Relaxed structures: Fm-3m MgO(100) on P4mm PbTiO3(210)

4 cells of MgO(100) on 1 of PbTiO3(210), with [001] along [001]; the film is strained by +4.1% and −1.2% in the plane and −0.5% along its normal. The learned potential PET-MAD placed the film on the substrate, for up to three pairs of terminations. DFT then relaxed up to 6 Å on each side of the interface, with the rest of the substrate held and the rest of the film rigid, and the same atoms of each slab alone.

The strained slab of Fm-3m MgO(100) alone (36 Mg and 36 O atoms), relaxed in r2SCAN+rVV10:
72
Lattice="4.1329 0 0 0 8.7102 0 0 0 30.24" pbc="T T F"
O 0.326 0.932 6.756
Mg 2.393 0.932 6.799
Mg 0.326 3.11 6.799
O 2.393 3.11 6.756
O 0.326 5.287 6.756
Mg 2.393 5.287 6.799
Mg 0.326 7.465 6.799
O 2.393 7.465 6.756
Mg 0.326 0.932 8.862
O 2.393 0.932 8.87
O 0.326 3.11 8.87
Mg 2.393 3.11 8.862
Mg 0.326 5.287 8.862
O 2.393 5.287 8.87
O 0.326 7.465 8.87
Mg 2.393 7.465 8.862
O 0.326 0.932 10.952
Mg 2.393 0.932 10.953
Mg 0.326 3.11 10.953
O 2.393 3.11 10.952
O 0.326 5.287 10.952
Mg 2.393 5.287 10.953
Mg 0.326 7.465 10.953
O 2.393 7.465 10.952
Mg 0.326 0.933 13.038
O 2.393 0.933 13.038
O 0.326 3.11 13.038
Mg 2.393 3.11 13.038
Mg 0.326 5.288 13.038
O 2.393 5.288 13.038
O 0.326 7.465 13.038
Mg 2.393 7.465 13.038
O 0.326 0.933 15.12
Mg 2.393 0.933 15.12
Mg 0.326 3.11 15.12
O 2.393 3.11 15.12
O 0.326 5.288 15.12
Mg 2.393 5.288 15.12
Mg 0.326 7.465 15.12
O 2.393 7.465 15.12
Mg 0.326 0.933 17.203
O 2.393 0.933 17.203
O 0.326 3.11 17.203
Mg 2.393 3.11 17.203
Mg 0.326 5.288 17.203
O 2.393 5.288 17.203
O 0.326 7.465 17.203
Mg 2.393 7.465 17.203
O 0.325 0.931 19.272
Mg 2.392 0.932 19.288
Mg 0.325 3.109 19.288
O 2.392 3.108 19.272
O 0.325 5.286 19.272
Mg 2.392 5.287 19.288
Mg 0.325 7.464 19.288
O 2.392 7.464 19.272
Mg 0.325 0.933 21.37
O 2.391 0.929 21.351
O 0.324 3.107 21.351
Mg 2.391 3.111 21.37
Mg 0.325 5.288 21.37
O 2.391 5.284 21.351
O 0.324 7.462 21.351
Mg 2.391 7.466 21.37
Mg 2.392 0.93 23.443
Mg 0.325 3.107 23.443
Mg 2.392 5.285 23.443
Mg 0.325 7.463 23.443
O 0.326 0.929 23.464
O 2.392 3.107 23.464
O 0.326 5.284 23.464
O 2.392 7.462 23.464

The interface (36 Mg, 69 O, 11 Pb and 11 Ti atoms), relaxed in r2SCAN+rVV10:
127
Lattice="4.1329 0 0 0 8.7102 0 0 0 50.4" pbc="T T F"
O 0.549 2.516 6.541
O 2.388 7.176 6.934
Ti 2.258 2.722 6.998
Pb 0.102 8.415 7.585
O 2.443 4.346 7.672
O 2.506 1.66 8.419
Ti 2.212 6.16 8.377
O 0.398 6.185 8.577
Pb 0.036 3.622 9.53
O 2.563 7.834 9.472
O 0.466 0.871 10.234
Ti 2.231 0.823 10.275
O 2.557 5.187 10.293
O 2.568 2.607 11.11
Pb 0.001 6.95 11.102
O 2.542 0 12.013
O 0.443 4.355 12.013
Ti 2.231 4.355 12.013
Pb 0.016 1.742 12.884
O 2.542 6.097 12.884
O 2.542 3.484 13.755
O 0.443 7.839 13.755
Ti 2.231 7.839 13.755
O 2.542 0.871 14.626
Pb 0.016 5.226 14.626
O 0.443 2.613 15.497
Ti 2.231 2.613 15.497
O 2.542 6.968 15.497
Pb 0.016 0 16.368
O 2.542 4.355 16.368
O 2.542 1.742 17.239
O 0.443 6.097 17.239
Ti 2.231 6.097 17.239
Pb 0.016 3.484 18.11
O 2.542 7.839 18.11
O 0.443 0.871 18.981
Ti 2.231 0.871 18.981
O 2.542 5.226 18.981
Pb 0.041 6.937 19.819
O 2.554 2.626 19.858
O 2.587 0.07 20.707
O 0.448 4.329 20.734
Ti 2.21 4.342 20.75
O 2.558 6.082 21.531
Pb 4.098 1.757 21.56
O 0.465 7.886 22.323
Ti 2.277 7.764 22.391
O 2.481 3.433 22.537
O 2.538 0.884 23.492
Pb 3.984 5.22 23.587
O 2.597 7.037 24.045
Ti 2.198 2.682 24.34
Pb 0.264 8.626 24.638
O 0.401 2.422 24.669
O 2.423 4.335 24.988
O 2.352 2.211 26.805
Mg 0.28 2.469 26.901
Mg 2.349 4.68 26.953
O 0.264 0.131 27.147
O 0.287 4.6 27.124
Mg 2.334 0.144 27.224
Mg 0.28 6.684 27.237
O 2.344 6.772 27.177
O 0.28 2.372 29.113
Mg 2.346 2.392 29.139
Mg 0.274 0.222 29.223
O 2.34 0.23 29.23
Mg 0.281 4.518 29.164
O 2.348 4.517 29.171
Mg 2.345 6.696 29.236
O 0.278 6.73 29.256
O 0.278 0.21 31.292
Mg 2.344 0.208 31.292
Mg 0.28 2.378 31.271
O 2.346 2.376 31.268
O 0.28 4.532 31.277
Mg 2.347 4.531 31.274
Mg 0.279 6.717 31.297
O 2.346 6.72 31.297
Mg 0.28 0.192 33.371
O 2.346 0.192 33.371
O 0.28 2.369 33.371
Mg 2.346 2.369 33.371
Mg 0.28 4.547 33.371
O 2.346 4.547 33.371
O 0.28 6.724 33.371
Mg 2.346 6.724 33.371
O 0.28 0.192 35.453
Mg 2.346 0.192 35.453
Mg 0.28 2.369 35.453
O 2.346 2.369 35.453
O 0.28 4.547 35.453
Mg 2.346 4.547 35.453
Mg 0.28 6.724 35.453
O 2.346 6.724 35.453
Mg 0.28 0.192 37.536
O 2.346 0.192 37.536
O 0.28 2.369 37.536
Mg 2.346 2.369 37.536
Mg 0.28 4.547 37.536
O 2.346 4.547 37.536
O 0.28 6.724 37.536
Mg 2.346 6.724 37.536
O 0.278 0.19 39.605
Mg 2.345 0.191 39.621
Mg 0.279 2.368 39.621
O 2.345 2.367 39.605
O 0.278 4.545 39.605
Mg 2.345 4.546 39.621
Mg 0.279 6.723 39.621
O 2.345 6.723 39.605
Mg 0.278 0.192 41.703
O 2.344 0.188 41.685
O 0.278 2.366 41.685
Mg 2.345 2.369 41.703
Mg 0.278 4.547 41.703
O 2.344 4.543 41.685
O 0.278 6.721 41.685
Mg 2.345 6.725 41.703
O 0.279 0.188 43.797
Mg 2.345 0.189 43.776
Mg 0.279 2.366 43.776
O 2.345 2.365 43.797
O 0.279 4.543 43.797
Mg 2.345 4.544 43.776
Mg 0.279 6.721 43.776
O 2.345 6.721 43.797
